Relaxed structures: F-43m ZnTe(110) on I-42d CuInTe2(110)

2 cells of ZnTe(110) on 1 of CuInTe2(110), with [1-12] along [1-11]; the film is strained by +2.0% and +1.9% in the plane and −1.2% along its normal. The learned potential PET-MAD placed the film on the substrate, for up to three pairs of terminations. DFT then relaxed up to 6 Å on each side of the interface, with the rest of the substrate held and the rest of the film rigid, and the same atoms of each slab alone.

The interface (11 Cu, 11 In, 40 Te and 18 Zn atoms), relaxed in r2SCAN+rVV10:
80
Lattice="7.5997 0 0 -2.5272 7.1672 0 0 0 56" pbc="T T F"
Te 2.294 6.181 7.279
Te -0.016 2.795 7.39
In 7.072 0.182 8.213
Cu 2.158 3.858 8.2
Cu 1.48 7.069 9.543
Te 3.759 2.514 9.608
In -1.269 3.646 9.738
Te -1.065 6.421 9.908
Te 2.629 6.36 11.759
In 2.54 3.551 11.913
Cu -2.525 7.165 11.895
Te -0.084 2.565 12.062
Te -1.348 6.149 13.957
In 3.8 0 14.107
Cu -1.264 3.584 14.107
Te 3.889 2.81 14.257
Te 0.089 2.81 16.152
In 0 0 16.302
Cu 2.536 3.584 16.302
Te 2.452 6.149 16.453
Te 3.715 2.565 18.347
Cu 3.8 0 18.497
In -1.264 3.584 18.497
Te -1.174 6.394 18.648
Te 2.625 6.394 20.542
Cu 0 0 20.693
In 2.536 3.584 20.693
Te -0.084 2.565 20.843
Te -1.348 6.149 22.737
In 3.8 0 22.888
Cu -1.264 3.584 22.888
Te 3.889 2.81 23.038
Te 0.088 2.795 24.918
Cu 2.533 3.593 25.071
In 5.071 7.148 25.081
Te 2.442 6.159 25.239
Te 3.707 2.554 27.103
In 6.318 3.59 27.233
Cu 1.272 7.149 27.299
Te -1.187 6.385 27.426
In 2.573 3.654 29.422
Te 2.571 6.427 29.382
Te -0.03 2.518 29.536
Cu 5.051 7.083 29.489
Te -1.253 6.244 31.536
Zn 1.266 7.03 31.577
Te 3.899 2.582 31.679
Zn -1.22 3.627 31.651
Te 0.061 2.608 33.723
Te 2.6 6.207 33.709
Zn -2.47 7.09 33.695
Zn 2.549 3.553 33.759
Te 3.866 2.611 35.845
Zn -1.224 3.533 35.842
Te -1.202 6.2 35.839
Zn 1.309 7.103 35.835
Te 0.064 2.615 37.958
Zn 2.574 3.528 37.959
Te 2.601 6.199 37.958
Zn -2.489 7.112 37.959
Te 3.864 2.615 40.084
Zn -1.225 3.528 40.085
Te -1.199 6.199 40.084
Zn 1.311 7.112 40.085
Te 0.064 2.615 42.21
Zn 2.574 3.528 42.211
Te 2.601 6.199 42.21
Zn -2.489 7.112 42.211
Te 3.855 2.623 44.345
Zn -1.233 3.535 44.312
Te -1.209 6.207 44.345
Zn 1.303 7.119 44.312
Te 0.07 2.615 46.439
Te 2.607 6.198 46.439
Zn 2.58 3.528 46.517
Zn -2.483 7.112 46.517
Zn 3.455 0.223 48.021
Zn 5.992 3.807 48.021
Te 3.747 2.708 48.729
Te -1.316 6.291 48.729

The strained slab of F-43m ZnTe(110) alone (18 Te and 18 Zn atoms), relaxed in r2SCAN+rVV10:
36
Lattice="7.5997 0 0 -2.5272 7.1672 0 0 0 30.72" pbc="T T F"
Te 3.744 2.706 6.716
Te -1.318 6.288 6.717
Zn 3.451 0.223 7.424
Zn 5.986 3.806 7.425
Zn 2.576 3.527 8.928
Zn -2.486 7.111 8.928
Te 0.067 2.614 9.007
Te 2.604 6.198 9.006
Te 3.849 2.624 11.098
Zn -1.238 3.535 11.132
Te -1.212 6.208 11.099
Zn 1.299 7.118 11.132
Te 0.062 2.613 13.233
Zn 2.572 3.526 13.234
Te 2.598 6.197 13.233
Zn -2.491 7.11 13.234
Te 3.862 2.613 15.359
Zn -1.228 3.526 15.36
Te -1.201 6.197 15.359
Zn 1.309 7.11 15.36
Te 0.062 2.613 17.485
Zn 2.572 3.526 17.486
Te 2.598 6.197 17.485
Zn -2.491 7.11 17.486
Te 3.852 2.622 19.62
Zn -1.236 3.533 19.587
Te -1.211 6.205 19.62
Zn 1.301 7.117 19.587
Te 0.068 2.613 21.713
Te 2.604 6.197 21.713
Zn 2.578 3.526 21.792
Zn -2.485 7.11 21.792
Zn 3.453 0.221 23.295
Zn 5.989 3.805 23.295
Te 3.745 2.706 24.004
Te -1.318 6.29 24.004
